Relaxed structures from a DFT study of gaseous c-C3F6O; name: hexafluoropropylene oxide

They can include metastable forms and fragments. An ion may have rearranged or come apart. Learned potentials proposed many of the starting structures.

The neutral form of the molecule with SMILES FC(F)(F)C1(F)OC1(F)F (3 C, 6 F and 1 O atoms, singlet), relaxed in ωB97X-D3(BJ):
10
pbc="F F F"
F -1.898 -0.605 -0.838
C -1.278 -0.002 0.18
F -1.234 -0.838 1.213
F -1.982 1.075 0.53
C 0.13 0.415 -0.252
F 0.069 1.301 -1.253
O 1.048 0.724 0.778
C 1.352 -0.342 -0.038
F 1.403 -1.538 0.529
F 2.389 -0.189 -0.85

The cation of the molecule with SMILES FC(F)(F)C1(F)OC1(F)F (3 C, 6 F and 1 O atoms, charge +1, doublet), relaxed in ωB97X-D3(BJ):
10
pbc="F F F"
F 2.305 0.991 -0.221
C 1.359 0.258 0.319
F 1.878 -0.8 0.924
F 0.655 0.971 1.205
C 0.384 -0.192 -0.788
F 0.813 -0.987 -1.694
O -0.844 -0.771 -0.225
C -1.828 -0.057 0.058
F -2.836 -0.591 0.57
F -1.886 1.18 -0.148

The anion of the molecule with SMILES FC(F)(F)C1(F)OC1(F)F (3 C, 6 F and 1 O atoms, charge -1, doublet), relaxed in ωB97X-D3(BJ):
10
pbc="F F F"
F -1.738 -0.774 -1.536
C -1.247 -0.287 -0.367
F -1.704 -1.083 0.607
F -1.84 0.921 -0.196
C 0.249 -0.22 -0.416
F 0.716 -0.073 -1.664
O 0.572 0.195 1.873
C 1.093 0.242 0.759
F 2.341 -0.495 0.604
F 1.558 1.573 0.337

The neutral form of the molecule with SMILES FC(F)(F)[C]1OC1(F)F (3 C, 5 F and 1 O atoms, doublet), relaxed in ωB97X-D3(BJ):
9
pbc="F F F"
F -1.775 -0.242 1.261
C -1.292 -0.139 0.02
F -1.456 1.129 -0.388
F -2.009 -0.924 -0.789
C 0.152 -0.548 0.004
O 0.966 -0.378 -1.103
C 1.403 0.122 0.136
F 2.469 -0.459 0.661
F 1.542 1.438 0.197

The anion of the molecule with SMILES FC(F)(F)[C]1OC1(F)F (3 C, 5 F and 1 O atoms, charge -1, singlet), relaxed in ωB97X-D3(BJ):
9
pbc="F F F"
F -1.683 -0.399 1.154
C -1.134 -0.32 -0.092
F -1.406 0.947 -0.53
F -1.913 -1.108 -0.891
C 0.276 -0.804 -0.041
O 1.129 0.004 -1.124
C 1.25 0.228 0.182
F 2.477 -0.061 0.734
F 1.005 1.514 0.608

The neutral form of the molecule with SMILES F[C]1OC1(F)F (2 C, 3 F and 1 O atoms, doublet), relaxed in ωB97X-D3(BJ):
6
pbc="F F F"
F 1.951 0.114 -0.251
C 0.787 -0.506 -0.234
O 0.113 -0.621 0.966
C -0.518 0.086 -0.074
F -0.712 1.375 0.163
F -1.621 -0.448 -0.57

The anion of the molecule with SMILES F[C]1OC1(F)F (2 C, 3 F and 1 O atoms, charge -1, singlet), relaxed in ωB97X-D3(BJ):
6
pbc="F F F"
F 1.863 0.199 0.054
C 0.827 -0.709 -0.258
O -0.191 -0.621 1.035
C -0.423 0.034 -0.078
F -0.505 1.409 0.017
F -1.572 -0.313 -0.77
